Relaxed structures from a DFT study of Si at the Σ9 (221)[1-10] symmetric tilt grain boundary in fcc Ir

They can include metastable forms and reference structures, such as a clean host or a free molecule. Learned potentials proposed many of the starting structures, and made any amorphous part.

A slab (Ir151), relaxed in r2SCAN with the first 24 atoms held:
151
Lattice="5.4376 8.1564 0 -5.4376 8.1564 0 0 0 36.75" pbc="T T F"
Ir -2.041 6.623 16.655
Ir 0.678 6.623 16.655
Ir 3.397 6.623 16.655
Ir 0.678 14.78 16.655
Ir -0.681 4.28 17.218
Ir 2.038 4.28 17.218
Ir -0.681 12.437 17.218
Ir 2.038 12.437 17.218
Ir 0.678 2.099 17.826
Ir -2.041 10.255 17.826
Ir 0.678 10.255 17.826
Ir 3.397 10.255 17.826
Ir -3.4 6.177 18.92
Ir -0.681 6.177 18.92
Ir 2.038 6.177 18.92
Ir -0.681 14.333 18.92
Ir -4.76 8.359 19.527
Ir -2.041 8.359 19.527
Ir 0.678 8.359 19.527
Ir 3.397 8.359 19.527
Ir -0.681 2.545 20.09
Ir -3.4 10.702 20.09
Ir -0.681 10.702 20.09
Ir 2.038 10.702 20.09
Ir 0.689 1.938 6.503
Ir -2.03 10.095 6.503
Ir 0.689 10.095 6.503
Ir 3.408 10.095 6.503
Ir -3.391 7.92 7.085
Ir -0.672 7.92 7.085
Ir 2.047 7.92 7.085
Ir 4.765 7.92 7.085
Ir -2.033 5.703 7.7
Ir 0.686 5.703 7.7
Ir 3.404 5.703 7.7
Ir 0.686 13.859 7.7
Ir -0.672 3.433 8.21
Ir 2.047 3.433 8.21
Ir -0.672 11.589 8.21
Ir 2.047 11.589 8.21
Ir 0.689 1.14 8.963
Ir -2.03 9.296 8.963
Ir 0.689 9.296 8.963
Ir 3.408 9.296 8.963
Ir -3.39 7.002 9.604
Ir -0.671 7.002 9.604
Ir 2.048 7.002 9.604
Ir -0.671 15.159 9.604
Ir -2.03 4.738 10.198
Ir 0.689 4.738 10.198
Ir -2.029 12.894 10.198
Ir 0.689 12.894 10.198
Ir -0.673 2.486 10.861
Ir -3.391 10.643 10.861
Ir -0.673 10.643 10.861
Ir 2.046 10.643 10.861
Ir -4.754 8.373 11.477
Ir -2.035 8.373 11.477
Ir 0.684 8.373 11.477
Ir 3.403 8.373 11.477
Ir -3.393 6.12 12.145
Ir -0.675 6.12 12.145
Ir 2.044 6.12 12.145
Ir -0.674 14.277 12.145
Ir -2.033 3.88 12.763
Ir 0.686 3.88 12.764
Ir -2.033 12.036 12.764
Ir 0.685 12.037 12.764
Ir -0.676 1.594 13.401
Ir -3.395 9.75 13.401
Ir -0.676 9.75 13.401
Ir 2.043 9.75 13.401
Ir -4.755 7.475 14.07
Ir -2.037 7.475 14.07
Ir 0.682 7.475 14.07
Ir 3.401 7.475 14.07
Ir -3.397 5.223 14.696
Ir -0.679 5.222 14.696
Ir 2.04 5.223 14.696
Ir -0.678 13.379 14.696
Ir 0.681 2.954 15.318
Ir -2.037 11.11 15.318
Ir 0.682 11.11 15.318
Ir 3.4 11.111 15.318
Ir -3.398 8.845 15.96
Ir -0.679 8.845 15.96
Ir 2.039 8.845 15.96
Ir 4.758 8.845 15.961
Ir -2.041 4.767 20.785
Ir 0.679 4.768 20.783
Ir -2.041 12.921 20.778
Ir 0.678 12.924 20.783
Ir -3.399 7.031 21.428
Ir -0.681 7.032 21.429
Ir 2.039 7.032 21.424
Ir -0.681 15.188 21.423
Ir 0.678 1.143 22.046
Ir 0.678 9.3 22.046
Ir 3.397 9.3 22.047
Ir -2.041 9.297 22.065
Ir -0.681 3.395 22.672
Ir 2.037 3.394 22.669
Ir -0.68 11.551 22.67
Ir 2.038 11.552 22.673
Ir -2.04 5.671 23.34
Ir 0.679 5.669 23.34
Ir 3.398 5.665 23.338
Ir 0.679 13.826 23.34
Ir -3.403 7.952 23.995
Ir -0.674 7.951 23.995
Ir 2.041 7.956 23.976
Ir 4.758 7.954 23.976
Ir 0.685 2.04 24.598
Ir -2.039 10.198 24.602
Ir 0.674 10.197 24.597
Ir 3.399 10.197 24.596
Ir -0.679 4.292 25.267
Ir 2.041 4.291 25.26
Ir -0.682 12.449 25.261
Ir 2.036 12.448 25.267
Ir -2.038 6.56 25.891
Ir 0.679 6.561 25.875
Ir 3.399 6.556 25.863
Ir 0.684 14.717 25.875
Ir 2.044 8.813 26.537
Ir 4.759 8.812 26.537
Ir -3.395 8.814 26.552
Ir -0.678 8.816 26.552
Ir 0.701 2.926 27.142
Ir 0.661 11.084 27.141
Ir 3.4 11.081 27.134
Ir -2.037 11.116 27.204
Ir -3.401 5.234 27.776
Ir -0.673 5.234 27.775
Ir 2.06 5.204 27.791
Ir -0.697 13.361 27.791
Ir -2.039 7.54 28.537
Ir 3.399 7.461 28.492
Ir -4.755 7.532 28.562
Ir 0.678 7.532 28.56
Ir -0.683 1.615 29.035
Ir -3.421 9.795 29.026
Ir -0.659 9.793 29.027
Ir 2.041 9.771 29.036
Ir 0.649 3.85 29.623
Ir 0.709 12.008 29.622
Ir -2.039 3.833 29.656
Ir 2.074 5.947 30.194
Ir -3.392 6.018 30.241
Ir -0.682 6.018 30.24
Ir -0.71 14.105 30.195

A slab (Ir152Si), relaxed in r2SCAN with the first 24 atoms held:
153
Lattice="5.4376 8.1564 0 -5.4376 8.1564 0 0 0 36.75" pbc="T T F"
Ir -2.041 6.624 16.655
Ir 0.678 6.623 16.655
Ir 3.397 6.624 16.655
Ir 0.678 14.78 16.655
Ir -0.682 4.281 17.218
Ir 2.037 4.28 17.218
Ir -0.681 12.437 17.218
Ir 2.037 12.437 17.218
Ir 0.678 2.099 17.826
Ir -2.041 10.255 17.826
Ir 0.678 10.255 17.826
Ir 3.397 10.255 17.826
Ir -3.401 6.177 18.92
Ir -0.682 6.177 18.92
Ir 2.037 6.177 18.92
Ir -0.681 14.333 18.92
Ir -4.76 8.358 19.527
Ir -2.041 8.359 19.527
Ir 0.678 8.359 19.527
Ir 3.397 8.359 19.527
Ir -0.682 2.546 20.09
Ir -3.401 10.701 20.09
Ir -0.681 10.702 20.09
Ir 2.037 10.702 20.09
Ir 0.679 1.943 6.502
Ir -2.039 10.1 6.502
Ir 0.679 10.1 6.502
Ir 3.398 10.1 6.502
Ir -3.4 7.925 7.084
Ir -0.681 7.925 7.084
Ir 2.038 7.925 7.084
Ir 4.756 7.925 7.084
Ir -2.042 5.708 7.699
Ir 0.677 5.708 7.699
Ir 3.396 5.708 7.699
Ir 0.677 13.864 7.699
Ir -0.681 3.438 8.208
Ir 2.038 3.438 8.208
Ir -0.681 11.594 8.208
Ir 2.038 11.594 8.208
Ir 0.68 1.144 8.962
Ir -2.038 9.301 8.962
Ir 0.68 9.301 8.962
Ir 3.399 9.301 8.962
Ir -3.399 7.006 9.603
Ir -0.68 7.006 9.603
Ir 2.039 7.006 9.603
Ir -0.68 15.163 9.603
Ir -2.038 4.742 10.197
Ir 0.681 4.742 10.197
Ir -2.038 12.898 10.197
Ir 0.681 12.898 10.197
Ir -0.68 2.49 10.86
Ir -3.399 10.647 10.86
Ir -0.68 10.647 10.86
Ir 2.039 10.647 10.86
Ir -4.761 8.377 11.476
Ir -2.042 8.377 11.476
Ir 0.677 8.377 11.476
Ir 3.396 8.377 11.476
Ir -3.4 6.124 12.145
Ir -0.681 6.124 12.144
Ir 2.038 6.124 12.144
Ir -0.681 14.28 12.145
Ir -2.039 3.883 12.763
Ir 0.68 3.883 12.763
Ir -2.039 12.039 12.763
Ir 0.68 12.039 12.763
Ir -0.681 1.596 13.4
Ir -3.4 9.753 13.4
Ir -0.681 9.753 13.401
Ir 2.038 9.753 13.401
Ir -4.76 7.478 14.069
Ir -2.041 7.478 14.07
Ir 0.678 7.477 14.07
Ir 3.397 7.478 14.07
Ir -3.401 5.225 14.696
Ir -0.682 5.225 14.695
Ir 2.037 5.224 14.695
Ir -0.682 13.381 14.696
Ir 0.678 2.955 15.318
Ir -2.04 11.112 15.318
Ir 0.679 11.112 15.318
Ir 3.397 11.112 15.318
Ir -3.4 8.847 15.96
Ir -0.682 8.846 15.96
Ir 2.037 8.846 15.96
Ir 4.756 8.847 15.96
Ir -2.038 4.768 20.783
Ir 0.678 4.769 20.786
Ir -2.044 12.924 20.783
Ir 0.678 12.925 20.778
Ir -3.4 7.033 21.431
Ir -0.681 7.035 21.428
Ir 2.037 7.035 21.428
Ir -0.681 15.19 21.431
Ir -2.042 9.304 22.048
Ir 0.678 9.304 22.048
Ir 3.396 9.304 22.049
Ir 0.677 1.147 22.053
Ir -0.681 3.398 22.678
Ir 2.036 3.398 22.677
Ir -0.683 11.559 22.671
Ir 2.038 11.559 22.671
Ir -2.035 5.673 23.347
Ir 0.679 5.674 23.346
Ir 3.392 5.674 23.347
Ir 0.678 13.818 23.336
Ir -3.397 7.96 23.981
Ir -0.679 7.963 23.982
Ir 2.038 7.963 23.982
Ir 4.755 7.96 23.981
Ir 0.679 2.045 24.607
Ir -2.039 10.204 24.602
Ir 0.678 10.207 24.598
Ir 3.395 10.204 24.603
Ir -0.68 4.295 25.275
Ir 2.033 4.293 25.275
Ir -0.684 12.454 25.259
Ir 2.037 12.454 25.258
Ir 0.678 14.707 25.836
Ir -2.034 6.567 25.888
Ir 0.679 6.568 25.885
Ir 3.391 6.567 25.887
Ir -3.397 8.823 26.545
Ir -0.679 8.835 26.544
Ir 2.039 8.835 26.545
Ir 4.756 8.825 26.545
Ir 0.678 2.91 27.169
Ir -2.046 11.085 27.151
Ir 0.68 11.098 27.154
Ir 3.404 11.084 27.15
Ir -3.393 5.221 27.788
Ir -0.677 5.209 27.788
Ir 2.036 5.208 27.786
Ir -0.686 13.377 27.788
Ir -4.759 7.48 28.401
Ir -2.001 7.52 28.514
Ir 0.678 7.531 28.539
Ir 3.357 7.52 28.515
Ir -0.682 1.602 29.149
Ir -0.679 9.799 29.05
Ir 2.034 9.8 29.051
Ir -3.401 9.76 29.15
Ir -2.04 3.853 29.667
Ir 0.678 3.873 29.684
Ir -2.04 12.009 29.667
Ir 0.678 12.047 29.673
Ir -0.681 6.036 30.242
Ir 2.038 6.035 30.24
Ir -3.397 6.096 30.264
Ir -0.685 14.253 30.266
Si -4.761 8.21 30.641
